Relaxed crystal structures

Bi5Zr2O12 (C2/m), relaxed in r2SCAN+rVV10:
{"group": "C2/m", "cell": {"a": 13.039, "b": 6.382, "c": 7.279, "beta": 108.44}, "sites": [["Bi", "2a", 0, 0, 0], ["Bi", "4i", 0.283, 0, 0.153], ["Bi", "4i", 0.3171, 0, 0.6756], ["Zr", "4h", 0, 0.2459, 0.5], ["O", "4i", 0.0051, 0, 0.6885], ["O", "4i", 0.4935, 0, 0.6881], ["O", "8j", 0.1402, 0.2238, 0.0936], ["O", "8j", 0.1677, 0.2836, 0.5929]]}

Ba2ZrO3 (Immm), relaxed in r2SCAN+rVV10:
{"group": "Immm", "cell": {"a": 3.907, "b": 4.231, "c": 13.71}, "sites": [["Ba", "4i", 0, 0, 0.3505], ["Zr", "2a", 0, 0, 0], ["O", "2d", 0.5, 0, 0.5], ["O", "4i", 0, 0, 0.1521]]}

Zr6CuO (P-1), relaxed in r2SCAN+rVV10:
{"group": "P-1", "cell": {"a": 5.043, "b": 5.7, "c": 5.855, "alpha": 81.15, "beta": 66.51, "gamma": 89.11}, "sites": [["Zr", "2i", 0.0962, 0.6345, 0.7591], ["Zr", "2i", 0.256, 0.1723, 0.4947], ["Zr", "2i", 0.4286, 0.7183, 0.1495], ["Cu", "1a", 0, 0, 0], ["O", "1h", 0.5, 0.5, 0.5]]}

Zr3Cu3O (Fd-3m), relaxed in r2SCAN+rVV10:
{"group": "Fd-3m", "origin": 2, "cell": {"a": 11.794}, "sites": [["Zr", "48f", 0.4295, 0.125, 0.125], ["Cu", "16c", 0, 0, 0], ["Cu", "32e", 0.2053, 0.2053, 0.2053], ["O", "16d", 0.5, 0.5, 0.5]]}

ZrTi2O (Cmmm), relaxed in r2SCAN+rVV10:
{"group": "Cmmm", "cell": {"a": 4.65, "b": 8.383, "c": 3.014}, "sites": [["Zr", "2a", 0, 0, 0], ["Ti", "4j", 0, 0.329, 0.5], ["O", "2b", 0.5, 0, 0]]}

Zr4Cu2O (Fd-3m), relaxed in r2SCAN+rVV10:
{"group": "Fd-3m", "origin": 2, "cell": {"a": 12.233}, "sites": [["Zr", "16c", 0, 0, 0], ["Zr", "48f", 0.4423, 0.125, 0.125], ["Cu", "32e", 0.2081, 0.2081, 0.2081], ["O", "16d", 0.5, 0.5, 0.5]]}

Zr2Pd (Fd-3m), relaxed in r2SCAN+rVV10:
{"group": "Fd-3m", "origin": 2, "cell": {"a": 12.491}, "sites": [["Zr", "16c", 0, 0, 0], ["Zr", "48f", 0.438, 0.125, 0.125], ["Pd", "32e", 0.2168, 0.2168, 0.2168]]}
